Relaxed structures: ScZn2SbSO5

In ScZn2SbSO5, every Sc atom was replaced by Al, Ga or Lu. Each began in the structure of ScZn2SbSO5, and the atoms and the lattice relaxed within its symmetry.

AlZn2SbSO5 (P1), relaxed in PBEsol:
10
Lattice="-4.6033 -1.8831 2.5667 -4.577 3.0834 -0.3798 -4.8043 -1.5536 -2.7566" pbc="T T T"
O -7.665 -0.063 -2.27
O -5.249 1.406 -1.224
O -5.35 -1.257 -1.022
Zn -7.182 -0.65 -0.44
Sb -4.111 0.079 -0.243
Al -11.065 -0.571 -0.075
S -7.544 1.353 0.614
O -7.371 -2.109 0.838
O -5.123 0.12 1.54
Zn -4.887 -1.732 2.366

GaZn2SbSO5 (P1), relaxed in PBEsol:
10
Lattice="-4.6839 -1.9243 2.577 -4.6356 3.1358 -0.352 -4.8652 -1.6065 -2.7365" pbc="T T T"
O -7.836 -0.115 -2.179
O -5.287 1.449 -1.179
O -5.416 -1.242 -1.025
Zn -7.24 -0.671 -0.388
Sb -4.174 0.079 -0.232
Ga -11.255 -0.617 -0.058
S -7.639 1.364 0.634
O -7.504 -2.118 0.87
O -5.212 0.02 1.535
Zn -4.937 -1.793 2.37

LuZn2SbSO5 (P1), relaxed in PBEsol:
10
Lattice="-4.8152 -1.5501 2.5724 -5.0542 3.2658 -0.3228 -5.0769 -1.3874 -2.9379" pbc="T T T"
O -8.261 0.211 -2.447
O -5.541 1.649 -1.051
O -5.821 -1.101 -0.959
Zn -7.733 -0.234 -0.62
Zn -9.852 -2.787 -0.342
Lu -11.583 0.242 -0.253
Sb -4.442 0.226 -0.233
S -8.079 1.756 0.435
O -8.29 -1.665 0.588
O -5.426 0.197 1.517

AlZn2SbSO5 (P1), held on the lattice of ScZn2SbSO5, relaxed in r2SCAN:
10
Lattice="-4.7251 -1.5486 2.5828 -4.9261 3.2114 -0.2926 -4.9521 -1.393 -2.898" pbc="T T T"
O -7.927 0.216 -2.392
O -5.593 1.517 -1.215
O -5.581 -1.171 -0.957
Zn -7.435 -0.225 -0.52
Sb -4.278 0.233 -0.258
Al -11.426 0.075 -0.23
S -7.999 1.695 0.692
O -7.737 -1.701 0.756
O -5.356 0.39 1.557
Zn -5.033 -1.402 2.5

AlZn2SbSO5 (P1), held on the lattice of ScZn2SbSO5, relaxed in PBEsol:
10
Lattice="-4.7116 -1.547 2.5729 -4.9086 3.1938 -0.2937 -4.9455 -1.4023 -2.9072" pbc="T T T"
O -7.906 0.215 -2.416
O -5.588 1.51 -1.208
O -5.599 -1.227 -0.932
Zn -7.444 -0.228 -0.556
Al -11.362 0.106 -0.269
Sb -4.272 0.223 -0.255
O -7.781 -1.717 0.699
S -7.963 1.663 0.681
O -5.323 0.372 1.568
Zn -4.95 -1.398 2.526
